Relaxed surfaces of V6O13 (C2/m)

Miller indices refer to the conventional cell with roughly a = 11.9 Å, b = 3.7 Å, c = 10.1 Å, beta = 100.9°. A slab's termination, or an adsorbate's site, needn't be the most stable one. Unless it was free, the lattice is the bulk crystal's, which may come from another functional.

A (001) slab (13 O and 6 V atoms, net moment 4 μB), relaxed in RPBE:
19
Lattice="3.6892 0 0 -1.8446 5.9906 0 0 0 22.8574" pbc="T T F"
O 0 0 7.27
O 1.845 2.197 7.32
O 0 3.793 7.319
V 0 1.757 7.756
V 1.845 4.233 7.755
O 0 1.73 9.402
O 1.845 4.261 9.402
O 0 0 11.429
V 0 1.759 11.429
O 1.845 2.151 11.429
O 0 3.839 11.428
V 1.845 4.231 11.428
O 0 1.73 13.455
O 1.845 4.26 13.455
V 0 1.758 15.102
V 1.845 4.233 15.102
O 1.845 2.198 15.538
O 0 3.793 15.538
O 0 0 15.587

A (001) slab with OH added as an adsorbate (1 H, 27 O and 12 V atoms, net moment 7 μB), relaxed in RPBE with the first 24 atoms held:
40
Lattice="1.8446 5.9906 0 -7.3785 0 0 0 0 22.8574" pbc="T T F"
O -3.689 0 6.02
O 0 0 6.02
O -5.534 2.197 6.07
O -1.845 2.197 6.07
O -3.689 3.793 6.069
O 0 3.793 6.069
V -3.689 1.757 6.506
V 0 1.757 6.506
V -5.534 4.233 6.505
V -1.845 4.233 6.505
O -3.689 1.73 8.152
O 0 1.73 8.152
O -5.534 4.261 8.152
O -1.845 4.261 8.152
O -3.689 0 10.179
O 0 0 10.179
V -3.689 1.759 10.179
V 0 1.759 10.179
O -5.534 2.151 10.179
O -1.845 2.151 10.179
O -3.689 3.839 10.178
O 0 3.839 10.178
V -5.534 4.231 10.178
V -1.845 4.231 10.178
O -3.604 1.842 12.12
O 0.009 1.691 12.173
O -5.535 4.228 12.177
O -2.085 4.325 12.657
V -0.041 1.544 13.834
V -3.385 2.019 13.763
V -5.667 4.353 13.813
O 0.015 5.158 13.976
V -1.66 4.936 14.156
O -1.716 1.893 14.372
O -4.099 3.437 14.416
O -4.996 5.978 14.396
O -4.15 0.61 14.459
O -6.507 2.792 14.55
O -1.8 4.246 15.807
H -2.047 3.334 16.022

A (001) slab (26 O and 12 V atoms, net moment 8 μB), relaxed in RPBE with the first 24 atoms held:
38
Lattice="1.8446 5.9906 0 -7.3785 0 0 0 0 22.8574" pbc="T T F"
O -3.689 0 6.02
O 0 0 6.02
O -5.534 2.197 6.07
O -1.845 2.197 6.07
O -3.689 3.793 6.069
O 0 3.793 6.069
V -3.689 1.757 6.506
V 0 1.757 6.506
V -5.534 4.233 6.505
V -1.845 4.233 6.505
O -3.689 1.73 8.152
O 0 1.73 8.152
O -5.534 4.261 8.152
O -1.845 4.261 8.152
O -3.689 0 10.179
O 0 0 10.179
V -3.689 1.759 10.179
V 0 1.759 10.179
O -5.534 2.151 10.179
O -1.845 2.151 10.179
O -3.689 3.839 10.178
O 0 3.839 10.178
V -5.534 4.231 10.178
V -1.845 4.231 10.178
O -3.691 1.729 12.205
O -0.002 1.731 12.206
O -5.537 4.259 12.206
O -1.845 4.258 12.206
V -3.691 1.759 13.851
V -0.003 1.757 13.853
V -5.537 4.233 13.852
V -1.846 4.234 13.853
O -0.004 0 14.338
O -5.537 2.197 14.288
O -1.845 2.196 14.289
O -3.689 3.791 14.288
O -0.003 3.794 14.289
O -1.844 5.989 14.337
